Relaxed surfaces of Cd2Mg2SeTe3 (Cm)

Miller indices refer to the conventional cell with roughly a = 14.9 Å, b = 4.5 Å, c = 7.8 Å, beta = 100.0°. A slab's termination, or an adsorbate's site, needn't be the most stable one. Unless it was free, the lattice is the bulk crystal's, which may come from another functional.

A (11-3) slab (10 Cd, 10 Mg, 5 Se and 15 Te atoms), relaxed in r2SCAN+rVV10 with the first 8 atoms held:
40
Lattice="7.7828 0 0 2.5412 14.6768 0 0 0 23.5819" pbc="T T F"
Te 3.967 2.857 11.722
Mg 6.575 3.806 11.679
Cd 3.973 0.055 11.801
Mg 8.891 7.306 11.803
Te 3.849 13.808 11.769
Se 6.481 6.42 11.856
Te 9.024 10.064 11.875
Cd 3.913 10.993 11.902
Te 9.004 10.274 6.964
Te 3.707 2.805 7.077
Te 6.36 6.452 7.099
Se 3.755 13.886 7.38
Mg 3.454 0.201 7.799
Cd 8.754 7.66 7.774
Cd 6.122 3.826 7.923
Mg 3.511 11.446 7.88
Mg 0.081 0.169 9.444
Mg 2.472 3.604 9.428
Cd 7.874 10.973 9.439
Te 7.836 13.801 9.491
Se 7.81 2.767 9.641
Te 2.564 6.375 9.625
Cd 5.276 7.231 9.567
Te 5.193 10.07 9.566
Te 7.807 2.792 13.971
Te 2.673 6.482 13.953
Mg 5.289 7.458 13.977
Se 5.234 10.074 14.045
Te 7.752 13.741 14.115
Cd 2.714 3.662 14.179
Mg 7.666 10.966 14.179
Cd 2.641 14.651 14.207
Mg 3.656 11.3 15.633
Mg 3.454 0.235 15.844
Cd 6.077 4 15.77
Cd 8.763 7.68 15.777
Se 3.867 13.706 16.323
Te 6.297 6.66 16.444
Te 9.044 10.314 16.497
Te 3.734 2.825 16.643

A (010) slab (10 Cd, 10 Mg, 5 Se and 15 Te atoms), relaxed in r2SCAN+rVV10:
40
Lattice="7.7678 0 0 2.6701 14.6587 0 0 0 23.3873" pbc="T T F"
Te 7.608 2.856 6.912
Te 2.673 6.454 6.945
Te 5.305 10.004 6.882
Se 7.747 13.755 7.271
Mg 7.579 11.294 7.636
Cd 7.342 0.248 7.749
Cd 2.294 3.823 7.678
Mg 5.076 7.452 7.817
Mg 6.582 3.763 9.33
Cd 1.407 7.209 9.326
Cd 4.127 10.834 9.286
Te 4.045 2.619 9.436
Te 9.191 10.04 9.443
Te 4.062 13.666 9.437
Se 6.609 6.341 9.516
Mg 6.735 14.491 9.477
Te 7.736 2.746 11.694
Cd 2.666 3.569 11.694
Te 2.769 6.389 11.694
Mg 5.495 7.163 11.694
Te 5.403 9.964 11.694
Mg 7.961 11.094 11.694
Se 7.849 13.676 11.694
Cd 10.395 14.55 11.694
Se 6.609 6.341 13.871
Te 9.191 10.04 13.944
Mg 6.735 14.491 13.91
Te 4.045 2.619 13.952
Te 4.062 13.666 13.95
Mg 6.582 3.763 14.057
Cd 1.407 7.209 14.062
Cd 4.127 10.834 14.101
Cd 7.342 0.248 15.639
Mg 5.076 7.452 15.57
Cd 2.294 3.823 15.709
Mg 7.579 11.294 15.751
Se 7.747 13.755 16.116
Te 2.673 6.454 16.442
Te 7.608 2.856 16.475
Te 5.305 10.004 16.505

A (30-1) slab (10 Cd, 10 Mg, 5 Se and 15 Te atoms), relaxed in r2SCAN+rVV10 with the first 8 atoms held:
40
Lattice="4.5036 0 0 0 25.3104 0 0 0 23.6205" pbc="T T F"
Mg 0 12.765 11.689
Te 2.252 11.172 11.848
Te 2.252 17.371 11.819
Se 2.252 4.801 11.872
Mg 0 6.144 11.857
Cd 0 19.062 11.932
Te 2.252 23.601 11.863
Cd 0 25.269 11.9
Te 2.252 4.559 7.047
Te 2.252 11.05 7.121
Te 2.252 17.006 7.11
Se 2.252 23.781 7.397
Mg 0 5.894 7.717
Cd 0 18.373 7.913
Mg 0 24.839 7.868
Cd 0 12.376 7.979
Mg 2.252 22.235 9.398
Cd 2.252 9.553 9.514
Mg 2.252 15.687 9.537
Te 0 20.611 9.541
Te 0 1.636 9.63
Cd 2.252 3.332 9.583
Te 0 7.835 9.627
Se 0 14.35 9.69
Te 0 7.922 14.022
Te 0 1.694 14.099
Mg 2.252 3.331 14.052
Te 0 14.196 14.105
Se 0 20.639 14.064
Cd 2.252 9.599 14.242
Mg 2.252 21.978 14.158
Cd 2.252 15.896 14.285
Mg 0 18.745 15.74
Cd 0 24.785 15.758
Cd 0 5.897 15.896
Mg 0 12.074 15.857
Se 2.252 11.044 16.421
Te 2.252 23.408 16.536
Te 2.252 4.503 16.585
Te 2.252 17.492 16.583

A (40-1) slab (6 Cd, 6 Mg, 3 Se and 9 Te atoms), relaxed in r2SCAN+rVV10 with the first 8 atoms held:
24
Lattice="4.5036 0 0 2.2518 15.9806 0 0 0 24.351" pbc="T T F"
Mg 4.504 12.354 10.753
Se 2.252 11.026 10.956
Cd 4.504 6.236 11.665
Te 2.252 4.579 11.864
Cd 4.504 0.095 12.571
Te 4.504 14.386 12.697
Mg 2.252 9.807 13.216
Te 4.504 8.253 13.598
Se 2.252 3.973 7.389
Mg 4.504 4.98 7.736
Te 4.504 13.268 8.122
Cd 2.252 14.739 8.726
Te 4.504 7.471 8.961
Cd 2.252 8.924 9.542
Mg 2.252 2.806 9.668
Te 4.504 1.252 9.941
Se 4.504 1.96 14.44
Mg 2.252 3.259 14.411
Cd 4.504 12.998 15.341
Te 2.252 11.363 15.446
Cd 4.504 6.279 15.565
Mg 4.504 0.163 16.283
Te 2.252 5.047 16.527
Te 4.504 15.078 17.272
